Relaxed structures from a DFT study of a Si dangling bond (backed by two Si and one O) near the interface of SiO2 on Si(001)

They can include metastable forms and reference structures, such as a clean host or a free molecule. Learned potentials proposed many of the starting structures, and made any amorphous part.

A reaction's end (H6O86Si166), relaxed in HSE06:
258
Lattice="12.1738 0 0 0 12.1738 0 -0.3008 0.1299 29.8115" pbc="T T T"
O 0.971 8.331 0.033
O 5.983 6.081 0.131
Si 9.371 11.263 0.132
O 3.823 1.378 0.252
Si 2.465 8.955 0.419
O 10.434 10.116 0.513
Si 2.271 0.924 0.568
Si 4.493 5.56 0.647
Si 5.302 1.917 0.721
Si 7.469 6.626 0.695
Si 11.729 7.686 0.655
Si 7.131 10.572 0.655
Si 11.912 3.913 0.767
Si 9.566 3.297 0.927
O 9.87 0.33 1.022
Si 2.331 10.982 1.704
Si 3.524 7.344 1.836
Si 6.122 0.078 1.95
Si 10.916 9.44 1.946
Si 1.122 2.436 1.973
Si 12.105 5.877 2.006
Si 7.212 8.595 1.955
Si 4.828 3.741 2.078
Si 8.42 4.978 2.062
Si 9.664 1.403 2.24
Si 0.525 10.418 3.185
Si 4.181 11.56 3.164
Si 2.928 3.146 3.328
Si 1.772 6.645 3.273
Si 5.329 8.013 3.254
Si 6.645 4.288 3.424
Si 10.254 5.562 3.407
Si 9.047 9.096 3.35
Si 7.81 0.691 3.456
Si 11.588 1.782 3.465
Si 3.551 1.223 4.571
Si 1.133 8.55 4.557
Si 4.756 9.805 4.644
Si 10.881 3.681 4.703
Si 2.37 4.921 4.733
Si 5.995 6.183 4.652
Si 8.447 10.963 4.686
Si -0.044 12.11 4.738
Si 7.207 2.487 4.801
Si 9.657 7.348 4.778
Si 1.785 0.613 6.025
Si 5.334 1.837 6.029
Si 4.206 5.533 6.048
Si 11.529 7.975 6.031
Si 2.934 9.158 5.984
Si 6.598 10.37 6.022
Si 9.069 3.077 6.086
Si 0.525 4.309 6.053
Si 7.802 6.739 6.068
Si 10.265 11.558 6.059
Si 9.671 1.232 7.402
Si 1.145 2.458 7.371
Si 4.778 3.679 7.386
Si 8.431 4.906 7.417
Si -0.07 6.137 7.396
Si 3.57 7.356 7.385
Si 7.206 8.561 7.416
Si 10.882 9.758 7.426
Si 2.36 10.969 7.386
Si 5.987 12.198 7.384
Si 7.823 0.641 8.735
Si 11.495 1.861 8.743
Si 2.957 3.081 8.74
Si 10.272 5.524 8.749
Si 1.754 6.728 8.75
Si 4.173 11.576 8.749
Si 6.601 4.274 8.758
Si 5.39 7.94 8.771
Si 9.044 9.146 8.775
Si 0.532 10.398 8.761
Si -0.075 0.058 10.115
Si 3.561 1.248 10.09
Si 7.232 2.461 10.112
Si 10.897 3.695 10.104
Si 2.372 4.9 10.11
Si 5.987 6.093 10.13
Si 9.637 7.305 10.134
Si 1.123 8.55 10.09
Si 4.785 9.768 10.115
Si 8.435 11 10.098
Si 5.391 1.848 11.441
Si 2.947 9.139 11.437
Si 1.744 0.665 11.477
Si 9.062 3.104 11.461
Si 0.567 4.277 11.467
Si 4.169 5.495 11.515
Si 7.814 6.677 11.503
Si 11.478 7.928 11.452
Si 6.61 10.399 11.456
Si 10.258 11.63 11.45
Si 9.678 1.3 12.815
Si 4.804 3.639 12.843
Si -0.036 6.102 12.8
Si 3.53 7.348 12.844
Si 7.186 8.55 12.775
Si 10.831 9.769 12.757
Si 2.33 10.963 12.758
Si 5.996 12.227 12.82
Si 1.185 2.486 12.887
Si 8.443 4.862 12.912
Si 5.372 7.979 14.15
Si 8.987 9.201 14.102
Si 0.499 10.324 14.077
Si 4.138 11.556 14.115
Si 7.826 0.752 14.154
Si 11.494 1.903 14.203
Si 10.354 5.51 14.175
Si 1.735 6.696 14.237
Si 3.048 3.013 14.28
Si 6.574 4.223 14.272
Si 9.717 7.405 15.413
Si 8.37 11.067 15.422
Si -0.102 12.15 15.406
Si 5.974 6.165 15.475
Si 1.052 8.544 15.544
Si 4.772 9.786 15.527
Si 3.588 1.098 15.614
Si 10.922 3.712 15.627
Si 2.501 4.895 15.592
Si 7.143 2.391 15.742
Si 7.942 6.597 16.631
Si 10.281 11.431 16.708
Si 1.775 0.097 16.792
Si 2.835 9.351 16.801
Si 6.437 10.928 16.754
Si 8.884 3.56 16.875
Si 0.682 4.317 16.919
Si 11.25 8.456 16.865
Si 5.531 1.039 16.989
Si 4.306 5.572 17
O 8.292 5.071 17.104
O 10.737 9.95 17.233
O 2.326 10.818 17.301
O 0.398 5.764 17.606
H 4.794 4.345 17.696
H 10.039 0.136 17.881
O 7.847 7.633 17.887
O 3.084 8.419 18.138
O 6.875 10.158 18.148
O 1.267 0.755 18.19
O 1.054 3.333 18.166
O 9.215 3.114 18.415
O 11.34 7.834 18.371
Si 4.152 7.297 18.64
Si 11.701 6.341 18.833
Si 7.03 8.681 18.794
O 5.546 8.068 18.948
Si 1.585 2.082 19.033
O 10.363 5.467 18.984
Si 4.601 1.325 19.202
O 3.195 2.176 19.231
Si 9.662 4.149 19.588
O 4.311 12.01 19.814
O 3.726 6.717 20.119
O 5.627 2.104 20.184
O 0.399 6.336 20.171
O 7.835 8.832 20.182
O 0.779 1.974 20.433
O 8.403 4.639 20.443
O 10.754 3.402 20.474
H 2.123 11.001 20.617
O 6.079 5.734 20.801
O 10.586 0.869 21.137
O 7.997 1.46 21.095
H 2.404 7.957 21.065
O 8.718 11.144 21.136
Si 3.456 11.39 21.071
Si 11.532 2.193 21.171
Si 4.705 6.358 21.381
Si 6.545 2.018 21.511
Si 7.267 4.92 21.528
Si 8.119 9.694 21.52
Si 9.112 0.436 21.66
Si 0.535 6.957 21.65
O 1.709 8.057 21.72
O 4.207 10.107 21.704
O 6.713 3.512 22.101
O 11.324 7.662 22.058
O 3.345 0.356 22.217
O 5.042 7.699 22.201
O 4.006 5.234 22.3
O 6.72 9.803 22.305
O 9.189 9.02 22.499
O 5.854 1.079 22.643
O 0.794 5.699 22.63
Si 5.234 9.253 22.596
O 11.772 2.654 22.701
O 7.769 5.813 22.781
Si 4.332 1.141 23.219
O 3.897 2.688 23.177
O 9.969 4.57 23.205
Si 10.382 8.235 23.219
O 9.042 0.528 23.276
Si 3.879 4.239 23.569
Si 11.007 3.51 23.84
Si 8.954 5.64 23.867
O 9.729 7.033 24.091
Si 1.083 5.317 24.161
O 11.262 9.15 24.228
O 4.999 9.418 24.196
O 2.462 4.516 24.274
O 11.306 0.243 24.482
Si 9.856 0.936 24.6
O 4.24 0.462 24.693
O 10.11 2.522 24.745
O -0.079 4.326 24.711
O 5.045 4.528 24.659
O 1.147 6.668 25.024
O 1.698 11.998 24.979
O 4.804 7.056 25.16
O 8.407 5.109 25.282
Si 5.436 8.509 25.468
O 7.058 8.503 25.633
Si 0.224 12.154 25.626
Si 11.177 9.37 25.838
Si 3.087 12.281 25.773
O 9.072 0.455 25.904
Si 4.948 5.612 25.857
O 9.59 9.414 26.12
O -0.245 10.741 26.301
Si 1.127 7.372 26.474
O 2.262 8.521 26.512
O 0.322 1.302 26.597
O 11.873 8.128 26.628
Si 8.075 9.269 26.642
O 2.913 1.393 26.748
O 6.285 5.728 26.74
O 3.305 11.008 26.737
Si 7.757 5.074 26.753
O 3.687 5.218 26.765
O 7.472 10.761 26.831
O 4.812 8.987 26.886
O 7.47 3.558 27.21
Si 8.294 12.104 27.197
Si 3.317 9.484 27.265
Si 1.564 1.923 27.479
O 1.755 3.544 27.636
O 1.4 6.199 27.577
O 7.293 1.045 27.774
Si 2.489 5 27.814
O 8.724 5.888 27.77
O 8.168 8.478 28.045
Si 7.296 2.521 28.426
O 9.332 11.732 28.378
Si 8.738 7.158 28.807
O 1.286 1.214 28.909
O 3.009 9.39 28.853
H -0.166 4.276 29.168
H 6.041 10.486 29.227
O 5.902 2.595 29.263
O 3.173 5.172 29.273
O 10.263 7.428 29.347
O 8.56 2.819 29.378

A reaction's end (H6O86Si166), relaxed in HSE06:
258
Lattice="12.1738 0 0 0 12.1738 0 -0.3008 0.1299 29.8115" pbc="T T T"
O 0.969 8.33 0.033
O 5.981 6.082 0.13
Si 9.37 11.264 0.132
O 3.822 1.379 0.251
Si 2.463 8.954 0.418
O 10.433 10.116 0.513
Si 2.27 0.925 0.567
Si 4.491 5.56 0.646
Si 5.301 1.918 0.72
Si 7.468 6.626 0.695
Si 11.727 7.686 0.654
Si 7.13 10.572 0.655
Si 11.91 3.914 0.767
Si 9.565 3.297 0.928
O 9.869 0.33 1.023
Si 2.329 10.983 1.703
Si 3.522 7.344 1.836
Si 6.121 0.079 1.949
Si 10.914 9.44 1.947
Si 1.121 2.437 1.972
Si 12.102 5.878 2.007
Si 7.21 8.595 1.955
Si 4.826 3.742 2.078
Si 8.418 4.978 2.063
Si 9.662 1.403 2.241
Si 0.524 10.419 3.184
Si 4.179 11.561 3.163
Si 2.926 3.147 3.328
Si 1.77 6.646 3.273
Si 5.327 8.014 3.254
Si 6.643 4.29 3.425
Si 10.251 5.564 3.409
Si 9.045 9.097 3.35
Si 7.809 0.691 3.456
Si 11.587 1.783 3.465
Si 3.549 1.224 4.571
Si 1.131 8.552 4.557
Si 4.755 9.807 4.642
Si 10.88 3.682 4.704
Si 2.368 4.922 4.734
Si 5.993 6.184 4.653
Si 8.445 10.964 4.686
Si -0.046 12.111 4.738
Si 7.205 2.487 4.801
Si 9.653 7.35 4.78
Si 1.784 0.614 6.025
Si 5.332 1.837 6.029
Si 4.203 5.534 6.049
Si 11.527 7.976 6.031
Si 2.933 9.161 5.983
Si 6.596 10.371 6.022
Si 9.067 3.078 6.085
Si 0.524 4.31 6.054
Si 7.798 6.742 6.072
Si 10.263 11.559 6.058
Si 9.668 1.233 7.402
Si 1.144 2.458 7.372
Si 4.776 3.679 7.386
Si 8.429 4.907 7.417
Si -0.072 6.14 7.397
Si 3.569 7.361 7.385
Si 7.2 8.565 7.421
Si 10.88 9.759 7.426
Si 2.358 10.971 7.387
Si 5.985 12.198 7.384
Si 7.822 0.641 8.734
Si 11.494 1.862 8.742
Si 2.957 3.078 8.742
Si 10.27 5.526 8.749
Si 1.754 6.734 8.748
Si 6.599 4.275 8.757
Si 5.383 7.947 8.779
Si 9.042 9.147 8.776
Si 0.53 10.4 8.761
Si 4.172 11.576 8.751
Si -0.079 0.059 10.115
Si 3.564 1.246 10.095
Si 7.229 2.461 10.11
Si 10.895 3.695 10.102
Si 2.376 4.906 10.101
Si 5.988 6.096 10.129
Si 9.633 7.306 10.134
Si 1.119 8.554 10.094
Si 4.774 9.775 10.128
Si 8.432 11.001 10.099
Si 5.395 1.844 11.447
Si 1.74 0.665 11.477
Si 9.058 3.103 11.457
Si 0.57 4.288 11.454
Si 4.17 5.497 11.51
Si 7.813 6.678 11.505
Si 11.474 7.928 11.452
Si 2.931 9.15 11.455
Si 6.609 10.399 11.46
Si 10.255 11.632 11.452
Si 9.668 1.299 12.815
Si 4.809 3.643 12.84
Si -0.037 6.103 12.798
Si 3.529 7.347 12.841
Si 7.186 8.55 12.779
Si 10.803 9.762 12.757
Si 2.301 10.975 12.789
Si 6.009 12.224 12.83
Si 1.199 2.501 12.868
Si 8.441 4.86 12.908
Si 5.371 7.975 14.147
Si 8.974 9.208 14.118
Si 0.453 10.294 14.104
Si 4.142 11.553 14.116
Si 7.842 0.73 14.18
Si 11.498 1.939 14.169
Si 10.353 5.505 14.169
Si 1.739 6.69 14.231
Si 3.056 3.019 14.277
Si 6.579 4.22 14.273
Si -0.01 12.215 15.349
Si 9.714 7.397 15.402
Si 5.977 6.163 15.474
Si 4.771 9.779 15.523
Si 8.431 11.069 15.462
Si 3.636 1.112 15.607
Si 10.929 3.717 15.629
Si 2.505 4.896 15.593
Si 1.059 8.522 15.556
Si 7.156 2.388 15.742
H 11.131 0.133 16.54
Si 7.946 6.591 16.63
Si 6.453 10.915 16.721
Si 1.838 0.119 16.777
Si 11.253 8.435 16.848
Si 2.842 9.351 16.8
Si 8.89 3.555 16.874
Si 0.688 4.325 16.923
Si 5.56 1.03 16.994
Si 4.309 5.574 17
O 8.298 5.066 17.101
O 10.797 9.957 17.139
O 2.339 10.824 17.289
Si 9.957 11.365 17.327
O 0.395 5.773 17.603
H 4.793 4.347 17.7
O 7.852 7.622 17.891
O 3.084 8.423 18.142
O 6.885 10.143 18.124
O 1.275 0.771 18.156
O 1.061 3.347 18.175
O 9.22 3.109 18.414
O 11.316 7.833 18.366
Si 4.152 7.298 18.639
Si 11.695 6.345 18.832
Si 7.031 8.675 18.788
O 5.546 8.066 18.948
Si 1.59 2.084 19.026
O 10.366 5.459 18.986
Si 4.609 1.32 19.2
O 3.201 2.169 19.224
Si 9.665 4.14 19.589
O 4.315 12.006 19.812
O 3.727 6.714 20.118
O 5.629 2.101 20.186
O 0.398 6.347 20.166
O 7.837 8.836 20.175
O 0.781 1.959 20.422
O 8.406 4.63 20.444
O 10.759 3.394 20.473
H 2.124 11.003 20.612
O 6.084 5.732 20.799
O 10.592 0.862 21.149
O 8.001 1.458 21.097
H 2.409 7.956 21.068
O 8.719 11.139 21.142
Si 3.457 11.387 21.069
Si 11.538 2.184 21.168
Si 4.709 6.353 21.378
Si 6.548 2.015 21.512
Si 7.27 4.915 21.527
Si 8.116 9.691 21.519
Si 0.536 6.962 21.647
Si 9.114 0.432 21.661
O 1.71 8.062 21.718
O 4.203 10.101 21.702
O 6.714 3.509 22.102
O 11.325 7.667 22.056
O 3.348 0.353 22.215
O 5.041 7.694 22.201
O 4.01 5.227 22.295
O 6.716 9.799 22.301
O 9.182 9.008 22.499
O 5.856 1.076 22.645
O 0.796 5.702 22.624
Si 5.231 9.248 22.594
O 11.785 2.654 22.696
O 7.773 5.809 22.779
Si 4.334 1.137 23.218
O 3.896 2.684 23.178
O 9.973 4.565 23.199
Si 10.38 8.233 23.219
O 9.04 0.524 23.277
Si 3.881 4.236 23.566
Si 11.014 3.507 23.833
Si 8.959 5.635 23.865
O 9.735 7.027 24.091
Si 1.085 5.318 24.155
O 11.258 9.15 24.227
O 4.997 9.416 24.194
O 2.465 4.518 24.269
O 11.306 0.238 24.48
Si 9.857 0.934 24.598
O 4.24 0.459 24.692
O 10.117 2.519 24.738
O -0.076 4.326 24.705
O 5.047 4.526 24.656
O 1.149 6.67 25.019
O 1.698 11.995 24.979
O 4.803 7.055 25.159
O 8.411 5.103 25.28
Si 5.434 8.508 25.466
O 7.057 8.504 25.632
Si 0.224 12.15 25.625
Si 11.175 9.368 25.838
Si 3.086 12.279 25.772
O 9.074 0.458 25.906
Si 4.949 5.609 25.854
O 9.589 9.412 26.122
O -0.245 10.738 26.301
Si 1.127 7.37 26.47
O 2.262 8.521 26.51
O 0.322 1.3 26.595
O 11.872 8.125 26.625
Si 8.073 9.269 26.642
O 2.913 1.392 26.747
O 6.287 5.727 26.735
O 3.305 11.007 26.738
Si 7.76 5.072 26.75
O 3.69 5.214 26.764
O 7.473 10.762 26.83
O 4.811 8.986 26.885
O 7.471 3.557 27.209
Si 8.295 12.104 27.197
Si 3.316 9.483 27.264
Si 1.564 1.922 27.478
O 1.755 3.542 27.635
O 1.401 6.197 27.572
O 7.293 1.045 27.774
Si 2.49 4.998 27.811
O 8.725 5.889 27.768
O 8.164 8.478 28.045
Si 7.295 2.521 28.426
O 9.332 11.733 28.378
Si 8.736 7.158 28.806
O 1.285 1.214 28.908
O 3.007 9.388 28.852
H -0.168 4.278 29.169
H 6.039 10.487 29.226
O 5.901 2.596 29.262
O 3.172 5.172 29.272
O 10.261 7.429 29.346
O 8.559 2.82 29.379
